Relaxed structures from a DFT study of the gas-phase protolysis WOCl4 + N2H4 → WO(NH2NH)Cl3 + HCl

They can include metastable forms and fragments. Learned potentials proposed many of the starting structures.

A free molecule (3 Cl, 3 H, 2 N, 1 O and 1 W atoms, singlet), relaxed in ωB97X-D3(BJ):
10
pbc="F F F"
W 0.744 -0.407 0.132
Cl 1.004 -1.445 -1.952
Cl 1.475 1.537 1.204
Cl 2.95 -1.074 0.376
N -0.696 0.41 -0.931
H -1.359 -0.005 -1.572
N -1.129 0.701 0.348
H -1.071 1.679 0.615
H -1.929 0.192 0.713
O 0.011 -1.589 1.066

The reactants' complex (4 Cl, 4 H, 2 N, 1 O and 1 W atoms, singlet), relaxed in ωB97X-D3(BJ):
12
pbc="F F F"
W -0.517 -0.179 1.304
Cl 1.782 -0.329 1.444
Cl -2.645 0.196 0.497
Cl -0.33 2.09 1.671
Cl -0.551 -2.236 0.259
O -0.901 -0.671 2.855
N 1.023 -0.152 -1.753
H 0.723 -1.124 -1.775
H 1.87 -0.166 -1.189
N 0.038 0.527 -0.935
H 0.328 1.502 -0.897
H -0.82 0.541 -1.482
